Relaxed structures: amorphous Si59Y30Al11 oxynitride with 34% N

A learned potential made each cell by melting and quenching, and DFT then relaxed it at 0 K.

A cell of the glass, with its volume free (Al4N20O40Si23Y12), relaxed in r2SCAN+rVV10:
99
Lattice="10.814 0 0 0 10.814 0 0 0 10.814" pbc="T T T"
O 9.15 6.432 0.285
Si 3.141 4.791 0.424
O 10.656 9.214 0.392
O 2.62 3.137 0.548
Y 1.336 7.44 0.567
N 4.768 4.667 0.786
O 7.545 9.501 0.764
N 7.141 5.061 1.243
O 4.894 1.969 1.446
O 7.381 1.124 1.715
N 2.314 5.606 1.667
Si 3.337 2.34 1.823
Si 8.561 5.891 1.763
O 5.111 7.158 1.845
Y 9.312 10.67 1.787
Si 5.617 5.656 1.886
N 10.547 1.696 1.975
N 2.573 0.886 2.331
Y 6.294 8.762 2.364
Si 5.989 1.31 2.494
O 7.942 7.18 2.553
N 9.858 5.308 2.674
O 1.043 7.837 2.883
Si 0.932 1.101 2.996
Si 2.366 4.842 3.095
N 5.284 10.726 3.093
N 3.167 3.381 3.251
O 0.499 10.309 3.447
Si 3.651 0.107 3.511
O 5.624 5.201 3.458
Al 0.093 6.483 3.603
O 6.223 2.399 3.699
O 3.033 9.408 3.825
Y 9.999 3.45 4.044
Si 1.414 9.019 3.965
Si 6.348 3.943 4.181
N 0.967 2.105 4.35
O 7.869 4.318 4.444
N 1.375 5.299 4.368
O 6.92 8.604 4.491
Si 2.565 2.426 4.666
O 9.984 7.393 4.743
Y 7.993 6.643 4.799
N 3.578 1.109 4.882
O 7.648 0.392 5.436
O 5.438 3.821 5.51
O 1.434 8.569 5.531
Si 7.238 9.624 5.707
Y 5.565 1.245 5.89
Si 2.103 5.335 5.943
O 2.65 3.5 6.013
N 3.666 5.992 5.98
Y 3.645 8.348 6.329
N 9.981 3.351 6.452
O 8.588 9.104 6.463
Si 4.886 4.987 6.564
O 8.984 5.877 6.57
N 5.714 9.791 6.561
O 6.077 6.085 6.901
Y 10.483 7.638 6.912
O 0.644 0.977 7.065
N 1.182 5.879 7.204
O 7.359 3.806 7.333
Si 8.881 4.418 7.26
Y 9.013 0.396 7.428
Si 0.19 2.517 7.533
O 3.405 1.342 7.643
Si 3.13 2.92 7.636
N 4.639 3.754 7.827
O 6.496 1.511 7.896
O 2.739 9.484 7.989
Al 1.998 0.312 8.121
Si 6.271 3.083 8.321
Si 5.898 9.597 8.252
N 1.606 3.224 8.36
Si 6.234 6.773 8.425
N 5.093 8.055 8.518
O 7.709 7.345 8.559
O 10.231 9.647 8.587
O 9.937 2.153 8.736
Al 1.471 5.035 8.779
O 7.415 10.048 8.762
O 9.036 4.789 8.872
O 10.577 7.083 9.238
Al 3.744 9.057 9.442
O 5.003 10.392 9.443
O 6.059 5.599 9.504
N 1.339 0.479 9.828
O 2.771 5.519 9.847
Si 9.896 5.729 9.816
N 6.564 3.021 9.97
Y 8.677 8.538 9.969
Si 10.808 10.36 9.983
O 0.332 4.785 10.244
Y 6.814 0.786 10.321
O 9.405 0.399 10.47
Y 0.356 2.363 10.604
Si 6.236 4.481 10.688
O 2.909 8.523 10.802

A cell of the glass, with its volume free (Al5N21O40Si23Y12), relaxed in r2SCAN+rVV10:
101
Lattice="10.8422 0 0 0 10.8422 0 0 0 10.8422" pbc="T T T"
Si 2.6 1.776 0.054
O 8.491 1.117 0.252
N 1.576 3.165 0.322
Si 7.763 2.517 0.404
O 8.941 3.598 0.435
O 3.157 5.681 0.44
Si 6.111 8.68 0.371
O 8.925 9.635 0.364
N 4.224 1.776 0.52
Y 5.08 4.115 0.658
O 1.625 0.642 0.82
N 4.618 8.027 0.822
Si 10.28 7.443 1.49
Y 2.593 8.947 1.677
O 6.984 2.571 1.904
O 6.846 8.807 1.853
O 9.446 6.096 1.966
O 1.005 7.285 1.965
O 10.437 1.6 2.103
Y 10.279 4.007 2.104
Y 8.544 10.66 2.232
Si 1.05 0.915 2.354
N 6.427 5.105 2.572
N 9.658 8.539 2.714
N 3.961 3.979 2.816
Y 4.814 1.521 2.91
Al 5.511 9.513 2.868
O 2.171 1.959 2.989
N 3.896 10.332 2.953
Y 7.729 6.979 3.147
Si 7.237 3.676 3.193
O 1.287 4.557 3.154
N 1.084 10.297 3.165
Si 2.481 3.524 3.43
N 6.618 0.089 3.579
N 8.776 3.892 3.784
Si 5.2 4.663 3.773
O 3.177 7.657 3.788
Si 10.628 9.416 3.847
Y 1.168 6.602 4.108
N 6.046 3.23 4.359
N 5.778 8.556 4.431
O 9.522 10.399 4.513
Si 4.474 7.523 4.782
Y 2.686 9.932 4.889
O 2.62 3.304 5.043
O 10.3 5.783 4.976
N 5.106 5.949 4.953
O 0.654 8.63 5.025
Si 6.249 10.153 5.052
Si 9.04 4.834 5.201
O 7.757 6.046 5.298
O 4.956 0.18 5.758
O 0.154 2.371 5.785
Si 1.7 2.513 6.133
Si 6.355 5.908 6.227
O 3.792 8.061 6.2
O 7.24 9.853 6.3
Y 6.754 2.635 6.439
N 2.392 0.969 6.55
N 8.873 3.978 6.643
Y 9.439 10.292 6.74
O 8.442 1.33 6.956
O 6.281 4.547 7.01
Al 4.174 1.029 7.134
Al 9.883 2.345 7.187
O 3.548 5.406 7.216
O 4.441 2.765 7.31
O 1.875 3.443 7.465
Al 4.166 6.966 7.565
N 6.109 7.045 7.557
Si 3.398 3.944 7.808
O 2.271 9.823 8.031
Si 1.618 0.495 8.068
O 10.079 5.942 8.145
N 10.821 0.797 8.156
Si 9.102 4.654 8.191
Y 6.443 9.365 8.26
O 5.227 0.494 8.444
O 0.979 7.699 8.472
O 8.731 9.137 8.524
O 9.799 3.279 8.802
O 7.857 5.272 9.047
N 3.614 7.676 9.122
Si 2.184 8.598 9.117
Si 6.665 6.369 9.156
O 2.427 1.246 9.321
Si 0.079 6.66 9.318
O 3.361 4.019 9.447
O 0.961 5.488 9.991
N 5.415 5.783 10.069
N 7.14 7.859 10.056
Si 8.805 8.563 10.067
Al 5.409 1.028 10.153
O 6.495 2.541 10.218
Y 10.475 1.749 10.294
Si 2.176 4.577 10.476
Si 4.174 6.836 10.526
N 10.027 7.439 10.552
O 1.817 9.094 10.567
O 6.021 10.213 10.575

A cell of the glass, with its volume free (Al4N20O40Si23Y12), relaxed in r2SCAN+rVV10:
99
Lattice="10.6208 0 0 0 10.6208 0 0 0 10.6208" pbc="T T T"
O 6.572 2.24 0.222
N 8.894 5.922 0.33
O 5.774 10.54 0.308
Si 2.537 0.379 0.39
Si 0.528 2.439 0.436
Y 5.017 8.462 0.447
N 0.805 0.724 0.462
Al 10.048 10.019 0.57
O 7.407 8.454 0.677
Si 7.124 0.718 0.751
Y 7.257 4.362 1.021
O 3.343 4.748 0.962
O 3.436 1.612 1.13
Si 2.904 6.3 1.102
O 1.478 7.073 1.224
Al 2.815 3.204 1.545
O 3.009 9.789 1.46
N 0.992 3.221 1.791
N 9.655 9.062 2.133
O 3.943 6.961 2.179
Y 10.135 6.597 2.345
N 7.266 0.464 2.406
O 8.981 4.311 2.435
Al 7.526 8.867 2.486
Y 4.723 0.364 2.612
O 6.194 4.988 2.708
N 5.629 8.866 2.745
O 7.903 7.082 2.962
O 5.719 2.362 3.319
Si 1.19 3.928 3.294
O 2.827 3.462 3.387
O 1.057 5.504 3.365
Y 1.901 9.218 3.409
Si 4.74 7.635 3.477
Si 7.038 1.498 3.732
Si 6.984 6.011 3.781
Si 9.816 9.335 3.806
Si 8.993 3.837 3.971
O 0.027 0.053 4.139
O 3.157 0.217 4.224
O 8.383 2.303 4.173
O 10.613 3.392 4.339
O 8.199 9.39 4.273
Y 4.722 4.127 4.356
O 3.508 8.183 4.443
N 0.091 8.024 4.484
N 5.595 6.627 4.561
N 7.945 4.963 4.734
N 6.492 0.685 5.204
O 3.327 4.997 5.633
Si 7.541 10.007 5.645
Si 3.017 0.705 5.79
Y 10.198 1.513 5.852
O 4.129 1.953 5.851
Si 0.073 7.463 6.108
O 6.215 3.202 6.274
Y 4.749 8.097 6.345
N 1.551 0.926 6.442
Si 5.643 1.674 6.407
O 9.214 3.615 6.398
Al 7.54 4.333 6.403
O 9.094 7.159 6.445
N 0.784 5.853 6.527
O 6.739 8.923 6.484
O 8.698 10.539 6.618
Si 2.491 5.598 6.802
O 3.856 10.186 6.79
Si 10.324 4.61 7.118
O 6.866 5.771 7.312
O 0.747 8.414 7.269
O 3.232 6.921 7.457
O 0.743 3.514 7.71
Si 8.291 6.57 7.734
N 5.541 1.113 8.126
O 2.924 4.635 8.185
O 10.024 1.285 8.28
N 9.252 5.25 8.296
Y 0.994 10.464 8.297
Si 4.36 10.32 8.447
O 7.712 2.481 8.592
Y 7.346 9.688 8.585
N 5.197 8.866 8.708
Y 4.882 5.794 8.885
N 8.047 7.679 8.911
Si 1.637 4.034 8.992
Si 6.177 2.387 9.18
O 5.471 3.801 9.242
Y 1.385 7.417 9.349
Si 9.019 1.846 9.381
N 3.012 10.57 9.439
N 0.844 5.275 9.792
Si 9.814 4.926 9.906
O 0.107 9.003 9.921
O 1.847 2.79 9.991
N 9.695 3.139 10.318
O 3.456 6.936 10.271
N 8.53 0.474 10.392
Si 7.763 7.1 10.444
O 6.286 6.292 10.557

A cell of the glass, with its volume free (Al4N21O39Si24Y11), relaxed in r2SCAN+rVV10:
99
Lattice="10.7761 0 0 0 10.7761 0 0 0 10.7761" pbc="T T T"
Y 7.238 1.335 0.047
O 2.912 1.038 0.181
O 2.807 6.891 0.345
O 2.923 3.617 0.491
O 6.145 5.171 0.568
Y 9.2 8.462 0.666
O 9.411 4.789 0.75
O 1.621 8.974 1.076
N 7.477 9.981 1.173
Y 0.879 0.227 1.337
O 5.824 2.169 1.394
O 8.679 1.53 1.789
Y 5.399 9.396 1.827
Si 2.348 3.553 2.003
O 10.262 6.955 2.025
Si 6.265 5.677 2.055
O 1.045 2.387 2.187
Si 9.401 5.614 2.209
O 7.837 6.067 2.378
O 5.401 7.06 2.388
Si 8.393 10.708 2.419
N 1.737 4.997 2.548
Y 1.705 7.209 2.498
O 4.295 0.301 2.619
Si 4.799 1.844 2.571
N 9.856 9.915 2.682
O 3.521 2.802 2.811
Al 9.091 2.8 2.915
O 5.654 4.626 3.131
N 9.949 4.475 3.373
O 7.372 0.017 3.706
N 1.32 0.268 3.777
O 4.534 8.876 3.831
Si 0.805 1.87 3.867
Si 0.871 4.608 3.936
O 7.799 3.447 3.952
Si 4.784 7.292 3.994
N 5.566 2.035 4.126
O 3.295 6.695 4.135
Si 0.038 9.9 4.133
N 9.878 1.845 4.201
Si 6.188 3.605 4.259
O 0.854 8.468 4.25
N 1.374 3.192 4.679
Si 6.49 0.775 4.844
O 6.057 6.76 4.852
Y 3.359 10.7 4.883
Al 9.14 4.124 5.118
O 0.793 5.586 5.234
O 8.458 5.633 5.572
N 9.878 10.407 5.631
O 5.536 10.498 5.614
Si 9.266 1.354 5.711
N 6.155 4.238 5.847
Si 6.906 5.847 5.925
Y 2.037 7.302 5.942
N 7.514 1.474 6.056
O 2.613 1.564 6.27
O 2.245 9.499 6.457
N 9.687 2.899 6.654
O 4.065 7.279 6.737
Y 1.298 3.707 6.818
Si 6.362 2.89 6.945
Si 10.019 9.523 7.103
O 10.677 8.014 7.18
N 5.098 1.921 7.321
N 6.858 6.658 7.419
Si 3.469 1.773 7.633
O 8.444 9.278 7.711
Y 6.216 10.769 7.708
O 1.631 5.885 7.884
Si 5.181 7.265 7.851
Si 1.949 9.928 8.004
N 0.275 10.533 8.082
Si 8.844 2.956 8.233
N 7.208 3.395 8.293
Si 7.442 8.076 8.312
N 5.872 8.717 8.43
N 3.255 0.187 8.467
N 2.741 3.037 8.511
Al 0.691 7.223 8.573
O 9.363 4.397 8.99
O 4.898 6.09 8.98
N 8.909 1.46 9.06
N 1.92 8.54 9.066
Si 10.307 0.562 9.402
Y 7.035 5.337 9.437
Y 3.028 5.186 9.62
O 8.032 7.46 9.707
O 5.481 0.485 9.911
O 10.586 6.578 9.948
Si 3.907 0.145 10.044
Al 2.012 2.538 10.123
O 0.908 4.147 10.085
O 0.583 1.509 10.207
Si 10.346 4.972 10.172
Si 2.552 8.405 10.617
O 10.071 10.198 10.565
O 3.916 9.382 10.755

A cell of the glass, with its volume free (Al5N21O40Si23Y12), relaxed in r2SCAN+rVV10:
101
Lattice="10.7665 0 0 0 10.7665 0 0 0 10.7665" pbc="T T T"
Si 8.843 9.425 0.099
O 8.055 8.013 0.498
N 2.184 10.557 0.537
Y 8.896 2.142 0.602
Y 1.762 2.723 0.586
Y 7.908 5.789 0.721
N 4.063 8.185 0.938
O 5.548 5.994 0.951
Si 0.49 10.517 1.005
O 0.116 1.332 1.159
N 8.255 10.643 1.175
O 0.227 4.213 1.292
Y 6.37 9.316 1.271
O 7.37 3.493 1.541
Si 3.321 9.695 1.455
O 3.513 2.971 1.745
O 4.571 10.716 1.788
O 2.739 6.047 2.504
Si 3.524 7.47 2.508
Al 4.118 1.526 2.566
O 0.221 9.995 2.599
O 8.848 5.753 2.682
Y 4.608 4.716 2.818
N 2.602 8.884 2.76
Si 7.03 2.931 3.044
O 5.559 2.275 3.094
O 7.147 9.002 3.154
Y 0.331 5.471 3.359
Y 8.817 10.482 3.363
O 8.158 1.838 3.503
O 2.822 0.954 3.567
N 4.847 7.311 3.557
Si 1.143 9.002 3.578
O 0.456 7.604 3.802
N 6.803 4.284 4.077
Si 8.178 5.347 4.135
Al 6.447 8.029 4.444
O 1.459 3.414 4.524
N 9.424 4.434 4.861
O 1.507 9.901 4.942
Si 2.77 0.282 5.021
O 10.416 1.265 4.988
N 7.783 6.781 4.969
N 4.031 5.28 5.143
Si 4.19 6.939 5.121
O 9.468 9.455 5.31
Si 0.74 2.339 5.516
O 6.874 9.822 5.465
O 3.91 2.792 5.6
N 4.176 10.44 5.65
Al 2.485 4.461 5.663
O 6.386 1.617 5.848
Y 8.561 2.302 5.819
N 0.937 5.601 5.799
O 2.897 7.727 5.809
O 5.358 7.774 5.944
Si 5.712 0.166 5.993
Y 5.668 3.896 6.199
N 1.977 1.294 6.273
Si 10.28 4.798 6.283
Si 8.259 9.56 6.38
Si 7.979 6.669 6.638
Al 1.443 7.096 6.604
Y 0.223 10.38 6.786
N 10.664 3.149 6.864
Si 3.236 2.341 7.005
O 6.53 5.955 7.12
N 8.658 0.226 7.183
O 8.019 8.194 7.227
N 9.176 5.635 7.4
O 0.442 8.295 7.408
N 2.539 3.825 7.488
Y 4.15 8.716 7.543
O 7.667 3.442 7.573
O 5.711 10.448 7.648
O 4.565 2.02 7.942
O 2.331 6.572 8.117
Al 1.041 3.038 8.362
O 4.577 4.925 8.396
Si 8.396 4.532 8.56
Si 5.816 5.988 8.592
Si 5.369 0.866 8.743
O 2.385 9.643 8.689
Si 8.266 0.497 8.805
Si 2.826 5.116 8.819
N 1.853 1.613 9.209
O 6.819 1.268 9.305
N 5.25 7.417 9.259
O 9.415 1.388 9.441
O 7.115 5.326 9.378
O 8.093 9.768 9.438
Y 0.939 7.905 9.533
Si 2.592 0.204 9.641
N 1.331 4.374 9.621
O 4.295 0.233 9.777
N 9.271 4.197 9.989
O 3.243 5.893 10.334
Si 10.742 4.889 10.544
O 10.546 6.484 10.678
Si 4.533 6.849 10.706
N 10.53 9.454 10.698

A cell of the glass, with its volume free (Al4N20O40Si23Y12), relaxed in r2SCAN+rVV10:
99
Lattice="10.8724 0 0 0 10.8724 0 0 0 10.8724" pbc="T T T"
Si 10.268 0.784 0.104
O 3.369 7.602 0.123
Si 7.046 8.056 0.13
N 3.213 3.871 0.728
N 8.662 4.573 0.655
Si 1.834 7.264 0.681
O 6.006 0.888 0.774
O 0.513 3.967 0.821
Y 5.35 3.003 0.954
O 9.906 10.156 0.953
N 1.235 8.788 1.095
N 3.714 10.206 1.11
N 9.52 1.845 1.156
Si 9.863 3.47 1.314
Si 1.961 4.397 1.684
Si 4.865 0.317 1.82
N 7.376 8.532 1.793
Y 7.864 0.14 1.851
N 1.813 6.114 1.947
Si 10.811 9.282 2.032
Al 2.411 9.679 2.216
Si 8.067 4.809 2.301
O 4.215 1.684 2.486
N 6.519 4.182 2.468
N 9.568 4.048 2.887
N 10.1 8.072 2.895
O 0.853 10.494 2.887
O 8.359 6.253 3.029
Si 8.433 7.903 3.038
O 5.159 7.588 3.072
N 5.755 10.394 3.066
O 1.917 3.879 3.232
Si 6.225 8.757 3.184
O 7.054 1.592 3.283
Y 10.745 5.921 3.57
O 2.779 8.739 3.621
Y 3.538 6.519 3.729
N 9.268 0.005 3.928
Y 8.918 2.313 4.134
Si 6.113 3.836 4.094
Si 5.916 0.811 4.336
N 7.534 8.589 4.324
Si 0.005 10.842 4.328
Y 3.188 2.559 4.535
N 4.691 4.696 4.49
O 0.502 1.518 4.748
O 5.463 2.415 4.832
O 4.254 0.402 4.881
O 7.534 3.958 4.873
O 1.457 7.085 5.231
Al 2.075 8.802 5.185
Al 8.197 10.064 5.308
O 6.847 0.282 5.545
N 0.606 9.774 5.464
O 10.169 5.76 5.738
O 9.774 3.033 5.989
Si 4.755 5.114 6.14
O 4.043 6.57 6.125
Si 0.3 2.277 6.231
O 1.456 3.428 6.154
Si 3.758 0.058 6.399
O 3.265 9.319 6.432
O 2.471 1.06 6.549
Si 0.481 6.56 6.507
O 3.723 4.003 6.888
Y 8.392 4.496 6.864
O 6.099 4.683 6.941
Si 10.682 9.546 6.936
N 9.156 10.249 6.918
O 10.702 7.875 7.258
Si 2.175 4.207 7.432
O 4.723 0.548 7.579
N 1.485 5.754 7.613
O 0.038 1.555 7.654
O 7.928 2.211 7.832
Y 5.793 2.441 7.847
Al 9.154 0.927 7.975
Y 3.451 7.595 8.037
O 0.704 9.903 8.284
O 5.408 7.022 8.462
Y 2.096 0.734 8.822
N 1.994 3.434 8.931
N 9.072 5.29 8.876
O 3.377 9.54 9.308
O 6.529 4.339 9.526
O 4.061 5.223 9.487
Si 5.611 5.818 9.496
Y 0.235 4.972 9.57
O 9.398 0.385 9.658
O 4.47 2.592 9.674
Y 10.382 8.794 9.816
Si 3.338 3.758 9.93
Si 7.942 5.18 10.107
O 8.372 8.452 10.182
O 0.846 6.911 10.275
O 0.948 0.827 10.645
N 6.76 6.389 10.67
O 5.674 8.891 10.657
Si 4.063 9.116 10.716
